Relaxed surfaces of Zr3N2 (R-3m)

Miller indices refer to the conventional cell with roughly a = 3.2 Å, c = 23.7 Å. A slab's termination, or an adsorbate's site, needn't be the most stable one. Unless it was free, the lattice is the bulk crystal's, which may come from another functional.

A (01-15) slab (12 N and 18 Zr atoms), relaxed in PBEsol:
30
Lattice="3.2413 0 0 1.6206 9.0972 0 0 0 27.5888" pbc="T T F"
N 3.241 4.958 7.641
Zr 1.621 6.411 7.589
N 3.241 1.749 7.862
Zr 1.621 3.362 7.913
Zr 1.621 0.294 8.087
Zr 3.241 5.098 9.957
N 1.621 3.516 10.067
Zr 3.241 1.901 10.223
N 1.621 0.29 10.29
Zr 1.621 7.798 10.424
Zr 1.621 3.599 12.309
N 3.241 2.042 12.49
Zr 1.621 0.429 12.585
N 1.621 7.928 12.707
Zr 3.241 6.372 12.86
Zr 3.241 2.153 14.729
N 1.621 0.597 14.882
Zr 1.621 8.096 15.004
N 3.241 6.483 15.099
Zr 1.621 4.926 15.279
Zr 1.621 0.727 17.165
N 1.621 8.235 17.299
Zr 3.241 6.624 17.366
N 1.621 5.009 17.522
Zr 3.241 3.427 17.632
Zr 1.621 8.231 19.502
Zr 1.621 5.163 19.676
N 3.241 6.776 19.727
N 3.241 3.566 19.948
Zr 1.621 2.114 20

A (01-18) slab (12 N and 18 Zr atoms), relaxed in PBEsol:
30
Lattice="3.2413 0 0 0 10.8121 0 0 0 26.0052" pbc="T T F"
Zr 0 3.819 7.658
N 1.621 5.287 7.703
Zr 0 6.884 8.082
N 1.621 8.503 8.124
Zr 0 9.953 8.359
Zr 1.621 1.79 9.542
N 0 3.379 9.745
Zr 1.621 4.962 10.029
N 0 6.585 10.209
Zr 1.621 8.172 10.427
Zr 0 10.683 11.505
N 1.621 1.433 11.762
Zr 0 3.026 11.986
N 1.621 4.62 12.279
Zr 0 6.189 12.422
Zr 1.621 8.757 13.583
N 0 10.327 13.727
Zr 1.621 1.108 14.019
N 0 2.701 14.243
Zr 1.621 4.263 14.5
Zr 0 6.774 15.579
N 1.621 8.361 15.796
Zr 0 9.984 15.976
N 1.621 0.755 16.26
Zr 0 2.344 16.463
Zr 1.621 4.993 17.646
N 0 6.443 17.881
Zr 1.621 8.062 17.924
Zr 1.621 0.315 18.347
N 0 9.659 18.303

A (0 1 -1 11) slab (14 N and 21 Zr atoms), relaxed in PBEsol:
35
Lattice="3.2413 0 0 1.6206 12.9153 0 0 0 27.0321" pbc="T T F"
Zr 3.241 3.243 7.687
N 1.621 4.675 7.961
Zr 3.241 6.163 8.589
N 1.621 7.758 8.896
Zr 1.621 0.848 9.208
Zr 3.241 9.152 9.332
N 3.241 2.391 9.655
Zr 1.621 3.928 10.191
N 3.241 5.515 10.637
Zr 1.621 11.574 10.89
Zr 1.621 7.061 11.102
N 1.621 0.166 11.335
Zr 3.241 1.691 11.809
N 1.621 3.228 12.352
Zr 3.241 9.373 12.54
Zr 3.241 4.756 12.738
N 1.621 10.873 13.033
Zr 3.241 12.409 13.516
N 3.241 1.03 14
Zr 1.621 7.146 14.294
Zr 1.621 2.529 14.492
N 3.241 8.674 14.68
Zr 1.621 10.211 15.224
N 3.241 11.736 15.697
Zr 3.241 4.842 15.93
Zr 3.241 0.328 16.143
N 1.621 6.387 16.395
Zr 3.241 7.974 16.842
N 1.621 9.512 17.377
Zr 1.621 2.75 17.7
Zr 3.241 11.054 17.824
N 3.241 4.144 18.136
Zr 1.621 5.739 18.443
N 3.241 7.227 19.071
Zr 1.621 8.659 19.345

A (0001) slab (4 N and 6 Zr atoms), relaxed in PBEsol:
10
Lattice="3.2413 0 0 -1.6206 2.807 0 0 0 27.9705" pbc="T T F"
Zr 0 0 7.538
N 1.621 0.936 8.776
Zr 0 1.871 10.073
N 0 0 11.404
Zr 1.621 0.936 12.685
Zr 0 1.871 15.285
N 0 0 16.566
Zr 1.621 0.936 17.898
N 0 1.871 19.195
Zr 0 0 20.432
